Relaxed structures: Pm-3m ScAl3(111) on P-3m1 CaMg2As2(0001)

4 cells of ScAl3(111) on 7 of CaMg2As2(0001), with [01-1] along [5-4-10]; the film is strained by −0.6% and −0.6% in the plane and +0.5% along its normal. The learned potential PET-MAD placed the film on the substrate, for up to three pairs of terminations. DFT then relaxed up to 6 Å on each side of the interface, with the rest of the substrate held and the rest of the film rigid, and the same atoms of each slab alone.

The interface (60 Al, 42 As, 21 Ca, 42 Mg and 20 Sc atoms), relaxed in r2SCAN+rVV10:
185
Lattice="-2.1677 11.2638 0 -8.6709 -7.5092 0 0 0 44.8" pbc="T T F"
Mg -8.674 -2.499 6.826
Mg -4.338 -2.499 6.826
Mg -6.506 1.256 6.826
Mg -2.171 1.256 6.826
Mg -8.674 5.011 6.826
Mg -4.338 5.011 6.826
Mg -2.171 8.765 6.826
As -8.673 -5.003 7.445
As -6.505 -1.248 7.445
As -2.17 -1.248 7.445
As -8.673 2.506 7.445
As -4.337 2.506 7.445
As -6.505 6.261 7.445
As -2.17 6.261 7.445
Ca -8.667 -7.505 9.279
Ca -6.5 -3.75 9.279
Ca -8.667 0.004 9.279
Ca -4.332 0.004 9.279
Ca -6.5 3.759 9.279
Ca -2.164 3.759 9.279
Ca -4.332 7.513 9.279
As -8.671 -2.504 11.027
As -4.335 -2.504 11.027
As -6.503 1.251 11.027
As -2.167 1.251 11.027
As -8.671 5.006 11.027
As -4.335 5.006 11.027
As -2.167 8.76 11.027
Mg -8.671 -5.006 11.845
Mg -6.503 -1.251 11.845
Mg -2.168 -1.251 11.845
Mg -8.671 2.503 11.845
Mg -4.335 2.503 11.845
Mg -6.503 6.258 11.845
Mg -2.168 6.258 11.845
Mg -8.671 -2.503 13.747
Mg -4.335 -2.503 13.747
Mg -6.503 1.252 13.747
Mg -2.168 1.252 13.747
Mg -8.671 5.006 13.747
Mg -4.335 5.006 13.747
Mg -2.168 8.761 13.747
As -8.671 -5.006 14.566
As -6.503 -1.251 14.566
As -2.168 -1.251 14.566
As -8.671 2.503 14.566
As -4.335 2.503 14.566
As -6.503 6.258 14.566
As -2.168 6.258 14.566
Ca -6.503 -3.755 16.346
Ca -8.671 0 16.346
Ca -4.335 0 16.346
Ca 0 0 16.346
Ca -6.503 3.755 16.346
Ca -2.168 3.755 16.346
Ca -4.335 7.509 16.346
As -8.671 -2.503 18.126
As -4.335 -2.503 18.126
As -6.503 1.252 18.126
As -2.168 1.252 18.126
As -8.671 5.006 18.126
As -4.335 5.006 18.126
As -2.168 8.761 18.126
Mg -8.671 -5.006 18.945
Mg -6.503 -1.251 18.945
Mg -2.168 -1.251 18.945
Mg -8.671 2.503 18.945
Mg -4.335 2.503 18.945
Mg -6.503 6.258 18.945
Mg -2.168 6.258 18.945
Mg -8.671 -2.503 20.847
Mg -4.335 -2.503 20.847
Mg -6.503 1.252 20.847
Mg -2.168 1.252 20.847
Mg -8.671 5.006 20.847
Mg -4.335 5.006 20.847
Mg -2.168 8.761 20.847
As -8.698 -4.999 21.638
As -8.663 2.475 21.639
As -6.48 6.277 21.641
As -2.177 -1.256 21.684
As -6.498 -1.24 21.682
As -4.327 2.494 21.685
As -2.168 6.257 21.688
Ca -6.534 -3.731 23.339
Ca -6.463 3.771 23.342
Ca -2.169 11.223 23.342
Ca -8.682 -0.031 23.47
Ca -4.329 -0.004 23.492
Ca -2.18 3.774 23.474
Ca -4.301 7.509 23.479
As -8.663 5.007 24.701
As -8.71 -2.653 25.3
As -4.293 -2.469 25.315
As -6.497 1.201 25.309
As -2.204 1.263 25.31
As -4.426 5.113 25.342
As -2.01 8.784 25.32
Mg -8.51 -5.213 25.889
Mg -8.568 2.743 25.887
Mg -6.75 6.231 25.888
Mg -6.579 -1.352 25.984
Mg -2.037 -1.276 25.99
Mg -4.371 2.602 25.988
Mg -2.145 6.254 26.119
Al -7.068 1.015 28.016
Al -3.821 -2.885 28.05
Al -2.083 1.875 28.059
Sc -4.319 0.002 28.421
Al -8.088 -6.531 28.465
Al -5.931 -4.747 28.458
Sc -8.628 -3.654 28.489
Sc -9.848 1.854 28.485
Al -7.648 3.762 28.48
Al -2.662 4.57 28.548
Sc -5.34 5.563 28.49
Al -9.11 -0.857 28.554
Al -3.378 7.554 28.551
Al -6.478 -1.797 28.678
Al -1.683 -0.952 28.676
Al -4.791 2.761 28.683
Al -7.569 -5.004 30.854
Sc -5.375 -3.131 30.884
Al -8.103 -2.172 30.899
Al -3.247 -1.23 30.893
Al -5.929 -0.313 30.893
Al -8.675 0.629 30.874
Sc -1.086 0.664 30.888
Al -3.796 1.554 30.892
Sc -6.516 2.476 30.885
Al -9.207 3.447 30.854
Al -1.607 3.453 30.878
Al -4.324 4.363 30.9
Al -7.036 5.316 30.855
Sc -2.161 6.262 30.904
Al -4.862 7.193 30.879
Al -2.719 9.087 30.903
Al -7.034 -3.434 33.256
Al -4.866 -1.556 33.256
Sc -7.576 -0.618 33.256
Al -2.699 0.321 33.256
Al -5.408 1.26 33.256
Al -8.118 2.198 33.256
Al -0.531 2.198 33.256
Sc -3.24 3.137 33.256
Al -5.95 4.076 33.256
Sc -8.66 5.014 33.256
Al -1.073 5.014 33.256
Al -3.782 5.953 33.256
Al -6.492 6.891 33.256
Al -1.615 7.83 33.256
Sc -4.324 8.769 33.256
Al -2.157 10.646 33.256
Al -8.111 -6.56 35.639
Al -5.957 -4.698 35.641
Sc -8.661 -3.746 35.576
Al -3.776 -2.805 35.639
Al -6.501 -1.862 35.642
Al -9.195 -0.928 35.639
Al -1.622 -0.943 35.641
Sc -4.326 0.008 35.576
Al -7.041 0.934 35.641
Sc -9.745 1.886 35.576
Al -2.165 1.893 35.642
Al -4.859 2.827 35.639
Al -7.585 3.77 35.642
Al -2.706 4.688 35.641
Sc -5.41 5.64 35.576
Al -3.249 7.525 35.642
Al -7.566 -5.014 38.05
Sc -5.413 -3.121 37.958
Al -3.23 -1.259 38.05
Al -5.971 -0.306 38.05
Al -8.649 0.618 38.05
Sc -1.078 0.634 37.958
Sc -6.497 2.511 37.958
Al -1.635 3.448 38.05
Al -4.314 4.373 38.05
Al -7.054 5.326 38.05
Sc -2.162 6.266 37.958
Al -2.719 9.08 38.05
Al -8.115 -2.159 38.052
Al -3.78 1.595 38.052
Al -9.199 3.472 38.052
Al -4.864 7.227 38.052

The strained slab of Pm-3m ScAl3(111) alone (60 Al and 20 Sc atoms), relaxed in r2SCAN+rVV10:
80
Lattice="-2.1677 11.2638 0 -8.6709 -7.5092 0 0 0 23.04" pbc="T T F"
Al -8.08 -6.582 6.669
Al -5.947 -4.72 6.659
Al -3.744 -2.827 6.669
Al -6.508 -1.87 6.67
Al -1.612 -0.965 6.659
Al -9.164 -0.95 6.669
Al -7.031 0.912 6.658
Al -2.172 1.884 6.669
Al -4.828 2.805 6.67
Al -7.591 3.762 6.67
Al -2.696 4.666 6.659
Al -3.256 7.516 6.669
Sc -8.65 -3.762 6.839
Sc -4.315 -0.007 6.839
Sc -9.734 1.87 6.839
Sc -5.399 5.625 6.839
Al -7.555 -5.033 9.126
Al -8.1 -2.175 9.126
Al -3.22 -1.278 9.126
Al -5.961 -0.329 9.125
Al -8.639 0.599 9.126
Al -3.765 1.58 9.126
Al -1.626 3.426 9.126
Al -9.184 3.457 9.126
Al -4.303 4.354 9.126
Al -7.045 5.303 9.126
Al -4.849 7.211 9.126
Al -2.71 9.058 9.126
Sc -5.401 -3.142 9.177
Sc -1.065 0.613 9.177
Sc -6.484 2.49 9.177
Sc -2.149 6.245 9.177
Al -7.023 -3.445 11.519
Al -4.855 -1.568 11.519
Sc -7.564 -0.629 11.519
Al -2.687 0.309 11.519
Al -5.397 1.248 11.519
Al -8.106 2.187 11.519
Al -0.519 2.187 11.519
Sc -3.229 3.125 11.519
Al -5.939 4.064 11.519
Sc -8.648 5.003 11.519
Al -1.061 5.003 11.519
Al -3.771 5.941 11.519
Al -6.481 6.88 11.519
Al -1.603 7.819 11.519
Sc -4.313 8.757 11.519
Al -2.145 10.635 11.519
Sc -8.65 -3.758 13.839
Sc -4.314 -0.003 13.839
Sc -9.734 1.874 13.839
Sc -5.398 5.629 13.839
Al -8.1 -6.571 13.902
Al -5.946 -4.71 13.904
Al -3.764 -2.817 13.902
Al -6.489 -1.873 13.904
Al -1.611 -0.955 13.904
Al -9.183 -0.939 13.902
Al -7.03 0.922 13.904
Al -2.154 1.881 13.904
Al -4.848 2.815 13.902
Al -7.573 3.759 13.904
Al -2.694 4.677 13.904
Al -3.238 7.513 13.904
Sc -5.402 -3.132 16.22
Sc -1.066 0.622 16.22
Sc -6.486 2.5 16.22
Sc -2.15 6.254 16.22
Al -7.554 -5.025 16.313
Al -8.104 -2.171 16.315
Al -3.219 -1.271 16.313
Al -5.959 -0.318 16.312
Al -8.638 0.607 16.313
Al -3.768 1.584 16.315
Al -1.624 3.437 16.312
Al -9.188 3.461 16.315
Al -4.303 4.361 16.313
Al -7.043 5.314 16.312
Al -4.852 7.216 16.315
Al -2.708 9.069 16.312
